Relaxed structures: Ti(0001) on ThO2(110) (fluorite structure)

The metal film is strained to fit the substrate, and the learned potential PET-MAD placed it. DFT then relaxed the substrate's upper half and the film's two nearest planes, with the rest of the film rigid.

The strained film alone (48 Ti atoms), relaxed in r2SCAN+rVV10:
48
Lattice="0 5.5869 0 -15.8021 0 0 0 0 28.2544" pbc="T T F"
Ti -9.114 2.623 15.736
Ti -11.763 3.986 15.749
Ti -11.803 1.194 15.8
Ti -6.505 1.215 15.769
Ti -1.245 1.214 15.775
Ti -14.415 2.601 15.756
Ti -3.864 2.606 15.751
Ti -6.508 4.001 15.764
Ti -1.257 3.998 15.764
Ti -14.432 5.397 15.793
Ti -9.173 5.398 15.801
Ti -3.885 5.403 15.787
Ti -13.398 1.218 17.94
Ti -8.11 1.211 17.927
Ti -2.841 1.215 17.931
Ti -10.705 2.595 17.91
Ti -5.455 2.599 17.921
Ti -0.186 2.607 17.924
Ti -13.355 3.991 17.912
Ti -8.11 3.983 17.922
Ti -2.844 3.996 17.928
Ti -10.767 5.381 17.949
Ti -5.489 5.392 17.933
Ti -0.224 5.396 17.941
Ti -11.928 1.204 20.338
Ti -6.661 1.204 20.338
Ti -1.394 1.204 20.338
Ti -14.562 2.601 20.338
Ti -9.295 2.601 20.338
Ti -4.027 2.601 20.338
Ti -11.928 3.997 20.338
Ti -6.661 3.997 20.338
Ti -1.394 3.997 20.338
Ti -14.562 5.394 20.338
Ti -9.295 5.394 20.338
Ti -4.027 5.394 20.338
Ti -13.684 1.204 22.651
Ti -8.417 1.204 22.651
Ti -3.149 1.204 22.651
Ti -11.05 2.601 22.651
Ti -5.783 2.601 22.651
Ti -0.516 2.601 22.651
Ti -13.684 3.997 22.651
Ti -8.417 3.997 22.651
Ti -3.149 3.997 22.651
Ti -11.05 5.394 22.651
Ti -5.783 5.394 22.651
Ti -0.516 5.394 22.651

The substrate's slab alone (40 O and 20 Th atoms), relaxed in r2SCAN+rVV10:
60
Lattice="0 5.5869 0 -15.8021 0 0 0 0 28.2544" pbc="T T F"
O -13.827 1.315 5.5
O -9.876 1.315 5.5
O -5.926 1.315 5.5
O -1.975 1.315 5.5
O -13.827 4.272 5.5
O -9.876 4.272 5.5
O -5.926 4.272 5.5
O -1.975 4.272 5.5
Th -11.851 0.001 5.588
Th -7.9 0.001 5.588
Th -3.95 0.001 5.588
Th 0.001 0.001 5.588
Th -13.826 2.794 7.338
Th -9.876 2.794 7.338
Th -5.925 2.794 7.338
Th -1.975 2.794 7.338
O -11.851 1.381 7.403
O -7.901 1.381 7.403
O -3.95 1.381 7.403
O 0 1.381 7.403
O -11.851 4.206 7.403
O -7.901 4.206 7.403
O -3.95 4.206 7.403
O 0 4.206 7.403
Th -11.852 0 9.384
Th -7.901 0 9.384
Th -3.951 0 9.384
Th 0 0 9.384
O -13.827 1.397 9.384
O -9.876 1.397 9.384
O -5.926 1.397 9.384
O -1.975 1.397 9.384
O -13.827 4.19 9.384
O -9.876 4.19 9.384
O -5.926 4.19 9.384
O -1.975 4.19 9.384
O -11.851 1.381 11.366
O -7.901 1.381 11.366
O -3.95 1.381 11.366
O 0 1.381 11.366
Th -13.826 2.794 11.431
Th -9.876 2.794 11.431
Th -5.925 2.794 11.431
Th -1.974 2.794 11.431
O -11.851 4.206 11.367
O -7.901 4.206 11.367
O -3.95 4.206 11.367
O 0 4.206 11.367
Th -11.851 0.001 13.182
Th -7.9 0.001 13.182
Th -3.949 0.001 13.182
Th 0.001 0.001 13.182
O -13.827 1.317 13.27
O -9.876 1.317 13.27
O -5.926 1.317 13.27
O -1.975 1.317 13.27
O -13.827 4.273 13.27
O -9.876 4.273 13.27
O -5.926 4.273 13.27
O -1.975 4.273 13.27

The strained film alone (48 Ti atoms), relaxed in r2SCAN+rVV10:
48
Lattice="0 5.5869 0 -15.8021 0 0 0 0 28.2544" pbc="T T F"
Ti -11.881 1.037 15.565
Ti -6.614 1.037 15.565
Ti -1.346 1.037 15.565
Ti -14.515 2.434 15.565
Ti -9.247 2.434 15.565
Ti -3.98 2.434 15.565
Ti -11.881 3.83 15.565
Ti -6.614 3.83 15.565
Ti -1.346 3.83 15.565
Ti -14.515 5.227 15.565
Ti -9.247 5.227 15.565
Ti -3.98 5.227 15.565
Ti -13.472 1.036 17.722
Ti -8.205 1.036 17.722
Ti -2.937 1.036 17.722
Ti -10.838 2.433 17.722
Ti -5.571 2.433 17.722
Ti -0.304 2.433 17.722
Ti -13.472 3.83 17.722
Ti -8.205 3.83 17.722
Ti -2.937 3.83 17.722
Ti -10.838 5.226 17.722
Ti -5.571 5.226 17.722
Ti -0.304 5.226 17.722
Ti -12.034 1.037 20.129
Ti -6.767 1.037 20.129
Ti -1.5 1.037 20.129
Ti -14.668 2.433 20.129
Ti -9.401 2.433 20.129
Ti -4.133 2.433 20.129
Ti -12.034 3.83 20.129
Ti -6.767 3.83 20.129
Ti -1.5 3.83 20.129
Ti -14.668 5.227 20.129
Ti -9.401 5.227 20.129
Ti -4.133 5.227 20.129
Ti -13.79 1.037 22.442
Ti -8.523 1.037 22.442
Ti -3.255 1.037 22.442
Ti -11.156 2.433 22.442
Ti -5.889 2.433 22.442
Ti -0.622 2.433 22.442
Ti -13.79 3.83 22.442
Ti -8.523 3.83 22.442
Ti -3.255 3.83 22.442
Ti -11.156 5.227 22.442
Ti -5.889 5.227 22.442
Ti -0.622 5.227 22.442
